Relaxed structures: amorphous C64H36 at 1.629 g/cm³

A learned potential made each cell by melting and quenching, and DFT then relaxed it at 0 K.

A cell of the glass, at a fixed density (C85H48), relaxed in r2SCAN+rVV10:
133
Lattice="10.2915 0 0 0 10.2915 0 0 0 10.2915" pbc="T T T"
H 0.887 6.056 0.033
H 2.862 10.223 0.081
H 2.436 3.729 0.334
H 3.949 5.636 0.396
C 8.66 2.957 0.617
C 8.495 4.357 0.735
C 7.314 7.023 0.66
C 0.391 8.045 0.677
C 7.366 8.536 0.732
C 8.976 0.561 0.935
C 0.781 6.73 0.873
H 3.093 2.095 1.329
H 6.368 3.509 1.313
H 8.31 8.681 1.255
H 5.739 9.946 1.277
C 5.284 3.493 1.412
C 8.571 1.911 1.497
H 3.495 7.611 1.654
C 6.343 9.13 1.675
C 9.855 10.176 1.75
C 0.233 8.886 1.789
C 8.14 5.032 1.923
H 5.024 4.417 1.954
C 7.619 6.356 1.956
H 0.333 4.176 2.107
H 4.975 6.72 2.111
C 0.933 6.252 2.164
C 3.469 2.165 2.344
H 2.056 4.43 2.258
C 4.875 2.424 2.418
H 3.377 6.009 2.417
C 3.945 6.934 2.384
C 1.075 4.836 2.567
H 10.09 0.419 2.665
C 8.376 2.061 3.018
H 1.489 2.275 2.974
C 6.151 8.85 2.992
C 0.663 8.435 3.073
C 2.524 2.277 3.314
C 8.406 4.583 3.261
C 7.47 6.776 3.323
C 0.994 7.093 3.29
H 3.924 7.391 3.372
H 9.004 1.285 3.458
C 5.635 1.952 3.5
H 5.406 9.483 3.471
H 6.06 4.618 3.604
C 8.815 3.358 3.697
C 7.068 1.821 3.775
C 6.716 7.831 3.876
H 0.648 9.149 3.886
C 1.072 4.891 4.068
H 3.845 4.671 4.174
C 8.097 5.711 4.204
C 1.373 6.231 4.502
C 5.861 4.887 4.637
H 9.022 6.102 4.642
C 4.956 1.428 4.726
C 2.688 2.401 4.725
C 9.644 3.157 4.913
C 0.648 3.724 4.867
C 4.561 4.877 4.966
C 7.215 1.336 5.112
C 7.167 5.196 5.333
C 6.296 7.986 5.302
C 3.73 1.668 5.351
H 5.63 8.837 5.375
H 9.116 9.121 5.369
C 1.64 2.916 5.505
C 5.943 0.949 5.582
H 7.591 4.232 5.643
C 1.974 6.75 5.701
H 9.624 7.476 5.775
C 9.354 2.248 6.023
C 1.884 8.175 6.047
C 8.205 1.443 6.148
C 9.678 8.515 6.09
C 0.795 8.948 6.219
C 4.069 5.199 6.28
H 2.843 8.63 6.302
C 6.527 7.353 6.509
H 0.963 9.978 6.522
C 2.929 6.095 6.624
C 7.298 6.087 6.572
C 3.538 1.238 6.712
C 1.357 2.299 6.735
H 8.37 6.297 6.677
C 5.729 0.304 6.788
H 9.15 8.626 7.046
C 0.014 2.102 7.094
C 4.476 0.433 7.397
C 7.964 0.739 7.425
C 2.351 1.547 7.384
H 5.667 4.314 7.379
C 4.808 4.959 7.385
H 7.06 5.545 7.482
C 6.864 10.168 7.543
H 5.023 8.404 7.556
C 3.124 6.444 7.947
C 5.944 7.913 7.874
H 9.889 5.479 8.06
C 10.042 1.453 8.336
H 5.122 2.633 8.367
C 4.366 5.782 8.546
H 2.504 7.134 8.512
C 6.831 9.1 8.466
C 8.775 0.834 8.59
C 2.08 1.027 8.675
C 4.216 10.278 8.728
H 2.971 3.33 8.935
C 9.676 4.824 8.9
H 0.001 3.939 8.992
C 5.447 6.925 8.98
H 8.373 7.133 9
C 0.805 1.124 9.179
H 6.557 3.285 9.187
C 5.583 2.802 9.336
H 4.978 9.732 9.26
C 3.064 0.284 9.364
H 4.84 7.571 9.636
C 7.994 6.405 9.71
C 7.532 9.321 9.707
C 8.427 0.145 9.817
H 5.787 1.823 9.786
C 4.09 4.975 9.838
C 8.754 5.159 9.832
H 8.882 2.667 9.892
C 3.234 3.763 9.892
C 6.51 6.296 9.877
H 0.157 8.412 9.971
H 0.613 0.694 10.15
H 6.238 5.305 10.206
C 4.701 3.606 10.27

A cell of the glass, at a fixed density (C85H48), relaxed in r2SCAN+rVV10:
133
Lattice="10.2915 0 0 0 10.2915 0 0 0 10.2915" pbc="T T T"
C 7.283 1.888 0.127
C 3.702 7.132 0.102
C 7.987 9.754 0.106
C 9.21 8.901 0.204
H 4.094 1.091 0.291
H 7.18 4.425 0.269
C 1.451 4.426 0.429
C 9.628 1.38 0.49
C 0.13 9.364 0.547
C 1.314 8.511 0.569
C 0.278 0.49 0.812
C 9.902 2.808 0.816
H 8.023 6.833 0.784
C 3.686 8.312 0.854
C 6.967 6.987 1.041
H 4.633 8.756 1.143
C 2.516 8.993 1.091
C 6.688 4.451 1.23
H 1.185 0.855 1.271
C 6.664 1.885 1.342
C 7.135 9.615 1.353
H 1.514 4.74 1.464
H 2.571 9.937 1.617
H 3.537 3.737 1.695
C 6.229 3.25 1.828
C 6.612 5.719 1.839
C 9.395 3.386 1.916
H 4.369 5.277 1.854
C 6.924 8.306 1.903
C 6.701 0.51 2.023
H 9.625 4.42 2.16
H 2.007 2.417 2.301
C 4.017 4.411 2.407
H 8.743 2.852 2.596
H 4.383 7.084 2.877
C 5.272 3.597 2.966
H 10.037 0.257 3.314
C 6.443 5.74 3.264
C 6.767 8.213 3.318
C 6.406 0.358 3.401
C 2.256 2.386 3.381
C 4.836 2.302 3.54
C 3.053 4.787 3.463
H 1.412 9.988 3.498
C 3.611 1.741 3.579
C 3.731 7.18 3.727
C 0.645 0.333 3.942
H 3.561 0.708 3.905
C 2.202 3.785 3.904
C 6.048 4.522 3.89
C 6.64 6.947 4.015
C 5.942 1.501 4.102
C 1.078 1.748 4.075
C 2.933 6.062 4.073
H 4.305 9.203 4.053
C 6.653 9.418 4.079
C 3.685 8.389 4.402
H 9.019 4.981 4.634
H 9.581 6.724 4.647
C 0.406 2.695 4.804
C 1.134 3.932 4.781
H 0.387 10.199 4.918
H 8.929 1.576 5.002
C 9.685 5.723 5.055
C 1.932 6.247 5.079
C 6.245 4.338 5.283
C 0.842 5.261 5.335
H 8.706 3.261 5.364
C 6.257 1.724 5.46
C 9.409 2.435 5.483
C 6.591 6.879 5.451
C 2.847 8.52 5.508
C 6.544 9.421 5.512
C 1.975 7.428 5.77
H 3.966 0.792 6.028
C 6.263 3.046 5.989
C 6.486 5.572 6.001
C 6.374 0.42 6.181
H 2.324 1.394 6.205
C 6.58 8.167 6.236
C 2.488 9.57 6.438
C 10.105 5.626 6.497
C 3.041 0.65 6.575
C 1.055 7.817 6.777
C 9.564 2.123 6.963
H 0.089 1.402 7.091
H 6.451 3.137 7.057
H 4.271 3.859 7.096
H 6.563 5.48 7.071
C 10.265 7.019 7.063
C 1.41 9.121 7.197
H 8.646 1.599 7.25
H 3.894 5.541 7.438
C 5.962 0.356 7.52
H 1.829 4.734 7.466
C 9.443 4.729 7.546
H 3.23 0.886 7.626
C 9.155 7.555 7.686
C 6.431 8.244 7.678
H 9.064 8.634 7.762
C 4.225 4.605 7.896
H 5.639 1.26 8.029
C 9.756 3.301 7.953
H 0.941 9.677 8.002
C 5.897 9.452 8.196
H 5.23 4.733 8.299
C 8.211 6.736 8.276
C 1.869 4.248 8.429
C 8.572 5.35 8.384
H 4.694 6.734 8.631
H 1.176 2.232 8.653
H 8.994 3.112 8.713
C 6.956 7.273 8.651
C 0.784 3.25 8.786
C 3.266 4.089 8.939
H 8.555 0.952 8.995
H 8.048 4.745 9.114
H 5.542 9.458 9.222
H 7.429 9.384 9.541
C 3.882 2.957 9.665
C 2.297 5.058 9.677
C 4.915 6.872 9.68
H 7.205 2.757 9.775
H 2.428 1.397 9.851
H 4.916 3.184 9.928
H 0.374 6.791 9.945
C 6.248 7.031 9.911
C 3.428 1.762 10.045
C 2.47 6.518 10.03
C 8.353 0.915 10.073
C 0.579 3.51 10.264
C 1.309 7.235 10.275
H 9.102 7.859 10.257

A cell of the glass, at a fixed density (C85H48), relaxed in r2SCAN+rVV10:
133
Lattice="10.2915 0 0 0 10.2915 0 0 0 10.2915" pbc="T T T"
C 1.997 7.364 0.037
H 7.961 9.307 0.116
H 3.464 9.755 0.071
C 9.891 5.49 0.163
H 9.505 3.167 0.267
C 5.035 0.919 0.404
C 1.363 2.991 0.462
C 1.872 4.458 0.53
H 7.135 3.081 0.573
C 8.599 5.82 0.574
C 3.952 5.879 0.556
C 5.346 5.692 0.655
C 7.196 9.845 0.675
C 3.988 10.187 0.915
H 2.027 2.336 1.024
C 10.222 2.802 1.007
H 10.004 1.737 1.14
C 3.231 4.722 1.102
C 0.786 5.396 1.113
C 6.323 3.124 1.294
C 1.275 6.869 1.266
H 0.366 7.471 1.383
C 5.396 1.898 1.52
C 5.508 4.45 1.479
H 4.464 9.381 1.477
H 3.235 0.352 1.563
H 8.371 5.843 1.634
C 4.14 3.949 1.736
H 9.13 8.649 1.902
C 7.306 9.747 2.075
H 3.297 2.014 2.22
C 4.209 2.583 2.264
C 10.097 3.521 2.315
C 0.4 4.786 2.413
C 6.499 3.973 2.525
H 3.071 6.579 2.46
C 2.121 7.1 2.533
H 7.439 4.505 2.581
H 2.361 8.168 2.595
H 0.483 0.492 2.712
C 8.447 8.969 2.696
C 5.762 1.223 2.793
C 6.467 0.084 3.015
H 8.051 8.048 3.16
H 8.784 2.141 3.32
C 9.432 3.006 3.419
C 4.997 2.259 3.605
C 0.018 0.208 3.651
C 0.655 5.379 3.651
H 4.439 5.998 3.719
H 2.303 2.186 3.754
C 1.402 6.651 3.778
C 9.205 9.718 3.774
C 5.992 3.448 3.868
H 6.154 6.288 3.943
H 6.549 9.969 4.007
H 1.252 8.755 4.214
H 6.871 3.002 4.352
C 5.257 5.893 4.439
C 2.774 1.617 4.549
C 9.575 3.65 4.636
C 0.894 7.831 4.643
C 4.16 1.626 4.688
C 5.455 4.471 4.846
C 0.193 4.71 4.772
C 0.587 0.498 4.969
C 2.004 6.953 5.132
H 2.985 7.422 5.129
H 6.786 1.175 5.226
C 9.086 9.331 5.236
H 5.046 6.53 5.302
C 9.911 7.974 5.309
C 1.921 0.881 5.364
H 7.798 5.319 5.363
C 4.734 0.769 5.695
C 6.11 0.552 5.796
C 8.744 3.509 5.831
C 10.083 10.228 5.926
C 7.832 9.015 6.031
H 9 1.487 6.058
C 5.257 3.98 6.083
C 9.256 7.15 6.149
H 5.536 2.942 6.231
C 8.271 4.859 6.237
C 0.488 5.156 6.17
H 2.606 5.286 6.286
C 1.768 5.99 6.268
C 6.618 9.672 6.386
C 2.465 0.155 6.492
C 8.6 2.375 6.531
C 3.862 0.013 6.551
C 8.084 7.795 6.623
C 9.48 5.781 6.682
H 0.645 4.239 6.757
H 7.518 4.805 7.017
H 1.794 6.536 7.22
H 0.463 1.238 7.345
C 4.751 4.566 7.292
C 5.753 8.98 7.308
C 0.222 0.161 7.358
H 4.548 5.633 7.357
C 4.4 9.347 7.441
C 1.628 9.848 7.472
C 7.425 7.325 7.748
C 8.188 2.245 7.898
C 6.238 7.924 8.106
H 4.722 2.694 8.234
C 9.306 5.874 8.173
H 7.592 3.047 8.337
C 4.522 3.758 8.341
C 3.57 8.631 8.348
C 2.163 8.924 8.409
C 9.508 0.07 8.508
H 8.914 9.438 8.47
C 8.101 6.446 8.619
C 8.608 1.265 8.719
H 0.805 4.944 8.731
H 6.337 0.09 9.139
C 10.172 5.371 9.085
C 5.531 7.361 9.194
C 4.148 7.662 9.233
H 4.143 4.104 9.289
H 10.091 0.008 9.435
C 1.433 8.276 9.467
H 0.386 8.509 9.615
H 8.292 1.357 9.749
H 1.409 2.645 9.714
H 2.044 4.778 9.791
H 4.592 1.469 9.858
C 7.624 6.232 9.925
C 6.189 6.464 10.11
C 3.349 6.949 10.147
C 6.232 0.173 10.214

A cell of the glass, at a fixed density (C86H48), relaxed in r2SCAN+rVV10:
134
Lattice="10.3299 0 0 0 10.3299 0 0 0 10.3299" pbc="T T T"
C 9.799 9.126 0.112
H 2.652 8.14 0.195
C 8.433 4.409 0.276
C 0.75 5.087 0.25
H 1.794 5.364 0.284
H 7.374 4.206 0.368
C 4.718 8.45 0.573
C 3.508 7.914 0.817
H 8.908 1.596 1.014
H 4.311 5.472 0.99
C 3.15 2.911 1.221
C 7.193 8.629 1.167
C 1.647 0.73 1.313
C 9.244 4.047 1.342
C 0.27 4.323 1.3
H 5.711 4.477 1.331
C 9.617 8.802 1.486
C 4.765 4.838 1.75
H 3.341 7.308 1.701
C 5.765 8.443 1.657
H 5.147 0.187 1.836
C 2.412 1.797 1.84
C 8.323 8.309 1.91
C 8.422 1.397 1.965
H 9.188 6.096 1.988
H 0.91 4.058 2.135
H 8.109 0.388 2.174
C 3.888 3.696 2.164
H 5.684 7.53 2.244
C 1.169 10.214 2.435
C 0.193 9.214 2.481
C 5.27 9.663 2.516
C 8.549 3.736 2.608
H 5.006 5.454 2.617
C 8.505 6.141 2.826
H 4.248 9.439 2.848
C 8.2 2.378 2.858
H 1.473 7.263 2.958
C 8.098 7.414 3.077
C 2.402 1.598 3.293
C 8.109 4.842 3.329
H 10.3 8.859 3.486
C 1.681 0.444 3.619
C 3.796 3.477 3.553
C 6.146 10.107 3.615
H 6.122 0.844 3.832
H 7.719 2.128 3.798
C 1.804 6.822 3.897
H 10.329 5.632 4.011
C 7.152 7.882 4.055
H 3.429 8.171 4.067
C 3.028 2.495 4.174
H 4.34 4.18 4.178
C 7.063 9.36 4.23
H 8.95 0.036 4.445
C 7.156 4.698 4.398
C 1.014 5.719 4.377
C 2.88 7.348 4.507
H 1.488 0.074 4.618
H 6.951 3.68 4.72
C 6.316 7.062 4.75
C 6.36 5.645 4.948
C 1.528 4.725 5.148
C 8.111 10.029 5.069
H 5.512 7.535 5.287
H 4.79 1.363 5.424
H 2.577 4.825 5.403
H 10.073 3.65 5.538
H 3.21 7.001 5.482
H 7.701 0.59 5.556
C 0.819 3.592 5.624
C 2.924 2.398 5.71
H 5.641 5.29 5.683
H 5.103 9.165 5.758
H 8.525 9.379 5.831
H 3.305 3.366 6.054
C 4.057 1.449 6.237
C 1.405 2.447 6.154
H 8.41 3.321 6.282
H 0.801 7.658 6.541
H 9.705 5.881 6.74
H 6.994 8.435 6.694
C 3.765 0.106 6.768
C 4.808 9.379 6.797
C 9.224 6.845 6.904
C 10.131 7.908 6.892
C 0.621 1.538 6.99
H 4.593 1.988 7.031
H 5.717 9.837 7.216
C 9.575 1.72 7.31
C 8.784 3.039 7.277
C 6.894 7.599 7.364
C 2.622 10.118 7.379
C 4.505 8.087 7.543
H 9.436 3.861 7.595
C 8.006 6.806 7.576
C 10.051 9.035 7.671
H 2.273 5.837 7.781
C 5.595 7.223 7.806
C 1.43 0.568 7.863
C 2.29 8.844 7.944
C 8.718 0.774 8.021
C 3.201 7.763 8.002
C 7.577 2.815 8.167
H 2.374 2.961 8.199
C 5.403 5.872 8.344
C 8.927 9.757 8.277
C 0.922 9.459 8.367
C 7.535 1.481 8.524
C 6.503 3.703 8.499
C 6.565 5.096 8.462
C 2.939 6.324 8.514
C 4.132 5.355 8.745
C 7.808 5.857 8.724
H 0.303 6.23 8.816
C 5.3 3.202 9.095
C 6.374 0.971 9.173
C 1.798 1.244 9.185
C 2.347 2.505 9.186
C 5.324 1.84 9.448
C 4.146 4.06 9.357
H 2.342 6.408 9.415
H 4.115 9.894 9.409
C 8.897 5.19 9.545
H 7.47 6.59 9.484
C 10.245 5.552 9.564
C 8.628 9.275 9.635
C 6.216 9.946 9.685
C 0.684 9.621 9.844
C 4.966 9.437 9.897
H 4.488 1.431 9.991
C 3.092 3.243 10.139
C 7.372 9.268 10.243
C 1.43 0.395 10.297

A cell of the glass, at a fixed density (C85H48), relaxed in r2SCAN+rVV10:
133
Lattice="10.2915 0 0 0 10.2915 0 0 0 10.2915" pbc="T T T"
H 9.934 1.212 0.003
H 0.169 9.824 0.013
C 5.649 6.255 0.1
H 2.162 1.862 0.207
C 10.179 7.066 0.211
C 4.755 9.376 0.309
H 6.68 6.364 0.409
H 2.462 0.161 0.526
C 8.578 3.532 0.499
C 5.907 10.281 0.538
C 1.706 0.94 0.575
C 7.334 2.916 0.665
C 3.39 5.34 0.82
C 8.079 8.876 0.804
C 0.533 3.998 0.889
H 3.118 8.254 0.947
C 4.722 5.681 1.038
C 7.167 9.973 1.214
C 4.025 8.764 1.277
C 9.556 4.031 1.426
C 10.035 7.557 1.504
H 1.445 1.081 1.626
H 6.827 2.963 1.621
H 7.454 5.308 1.617
C 8.98 8.406 1.791
H 9.722 0.607 1.878
C 1.535 4.043 2.045
C 2.783 4.849 2.002
C 7.593 0.57 2.16
H 1.874 2.999 2.183
H 0.432 7.251 2.288
C 4.938 5.455 2.477
C 8.945 0.76 2.618
H 6.83 1.208 2.571
C 7.419 5.664 2.641
H 7.639 6.75 2.578
H 4.832 0.677 2.73
C 9.571 4.489 2.756
H 8.838 8.737 2.813
C 4.226 8.794 2.792
H 5.114 8.176 3.03
C 3.659 5.019 3.065
H 2.108 8.672 3.146
C 0.648 4.416 3.228
C 6.07 5.535 3.22
H 2.905 7.116 3.224
C 8.552 5.081 3.409
C 4.481 10.17 3.375
C 3.009 8.159 3.528
H 1.145 0.458 3.65
C 9.353 1.001 3.884
H 0.836 2.156 3.924
C 0.516 1.153 4.22
H 6.825 2.071 4.381
H 0.723 8.977 4.45
C 0.952 4.598 4.536
C 3.515 4.795 4.469
C 4.338 0.038 4.701
C 6.002 5.591 4.709
H 9.996 6.991 4.812
C 8.628 5.249 4.854
H 6.019 6.677 4.942
C 8.437 0.851 4.989
C 3.029 8.301 5.039
C 7.187 1.334 5.095
H 4.736 2.153 5.172
C 2.285 4.475 5.15
C 4.698 5.032 5.26
H 7.036 3.875 5.39
C 7.237 4.948 5.433
C 10.06 4.862 5.457
C 9.507 6.287 5.47
C 0.84 8.842 5.521
C 4.753 1.154 5.619
C 3.738 9.321 5.562
H 8.752 0.138 5.747
C 0.734 1.028 5.708
C 1.905 7.902 5.943
C 6.223 0.772 5.988
H 1.742 1.384 5.959
H 0.047 1.704 6.218
C 0.648 9.943 6.307
H 8.305 3.293 6.369
H 9.197 6.698 6.428
C 2.354 4.075 6.529
H 7.219 5.243 6.48
C 4.708 4.631 6.567
C 10.152 4.127 6.743
C 3.929 0.92 6.876
C 3.613 9.871 6.924
C 6.422 10.082 6.926
C 9.028 3.464 7.145
C 3.653 3.906 7.112
H 5.612 4.67 7.161
C 2.06 7.466 7.216
H 5.516 9.569 7.176
H 5.927 7.627 7.299
C 1.177 4.004 7.369
H 6.827 2.048 7.734
C 0.564 9.885 7.748
H 1.157 7.305 7.798
C 7.449 9.674 7.841
H 8.295 0.039 8.037
C 3.296 7.685 8.017
C 4.136 1.668 8.089
H 7.11 6.594 8.066
H 1.004 1.603 8.191
C 4.106 3.047 8.171
H 0.281 8.941 8.191
C 3.626 9.114 8.152
C 6.399 7.416 8.262
C 8.576 3.066 8.437
H 3.595 5.707 8.532
C 0.703 0.636 8.579
C 7.329 2.427 8.613
C 4.011 6.704 8.605
H 9.292 6.947 8.563
C 7.288 8.583 8.653
C 1.337 3.88 8.76
H 4.702 3.514 8.959
C 4.647 0.842 9.13
H 2.367 3.889 9.104
C 5.336 6.809 9.186
C 4.239 9.767 9.244
C 9.266 3.472 9.571
C 9.219 7.385 9.556
C 0.382 3.793 9.76
C 8.19 8.308 9.8
C 6.759 2.205 9.881
C 0.481 0.547 10.041
C 5.725 1.142 10.06
H 2.851 5.432 10.187
H 0.715 6.418 10.24
